Relaxed point defects in ZnAl2S4 (I-4)

Each is one defect in a periodic cell, named by the atoms that it adds and removes. Nearby atoms may have rearranged, and its site needn't be the most stable one. Unless it was free, the lattice is the bulk crystal's, which may come from another functional.

One Zn vacancy (Al18S36Zn8, net moment 2 μB), relaxed in r2SCAN:
62
Lattice="0 0 -10.3548 7.9663 -7.9663 -5.1774 -15.9326 0 10.3548" pbc="T T T"
Zn 0.002 -5.333 -10.353
Zn 5.323 -5.326 -10.346
Al 2.641 -2.682 -10.347
S -1.17 -1.384 -9.201
S -1.375 -6.681 -9.013
S 3.977 -6.674 -8.991
S 1.374 -3.998 -8.998
Al 0.006 -2.667 -7.779
Al 5.374 -7.927 -7.706
S -4.06 -6.622 -6.496
S 1.289 -6.602 -6.502
S -1.293 -4.01 -6.499
S 4 -4.008 -6.502
S -3.982 -1.286 -6.516
S 1.288 -1.291 -6.519
Zn 2.67 -7.962 -5.181
Al -5.344 -5.3 -5.172
Al -0.008 -5.311 -5.166
Al -5.275 0 -5.16
Al 0 0 -5.175
Zn -2.649 -2.653 -5.149
S -6.797 -6.583 -4.024
S -1.304 -6.612 -3.841
S 4.039 -6.601 -3.844
S -9.341 -3.969 -3.821
S -4.031 -4.021 -3.834
S 1.301 -4.024 -3.825
S -6.591 -1.285 -3.836
S -1.285 -1.281 -3.824
Al -7.972 -5.299 -2.602
Al -2.675 -5.326 -2.589
Al 2.677 -5.319 -2.578
Al -7.966 0 -2.584
S -9.254 -6.676 -1.341
S -3.985 -6.68 -1.339
S 1.389 -6.687 -1.324
S -11.967 -3.958 -1.324
S -6.673 -3.956 -1.322
S -1.362 -3.984 -1.344
S 1.302 -1.469 -1.334
S -9.256 -1.365 -1.325
S -3.907 -1.344 -1.319
Zn -5.317 -5.313 0.029
Al -7.959 -2.656 0.012
Al -2.622 -2.667 0.006
Zn -10.636 -0.004 -0.003
S -3.936 -3.945 1.343
S -12.005 -1.365 1.333
S -6.662 -1.354 1.336
S -6.681 -6.685 1.353
S -9.267 -3.943 1.353
Al -10.643 -2.648 2.599
Al -5.291 -2.64 2.589
S -9.268 -6.497 3.843
S -6.604 -3.983 3.834
S -9.355 -1.28 3.853
Al -10.608 -5.284 5.185
Zn -13.289 -2.64 5.186
Zn -7.968 -2.633 5.179
Al -10.658 0 5.195
S -11.944 -1.292 6.541
Al -13.341 -0.039 7.826
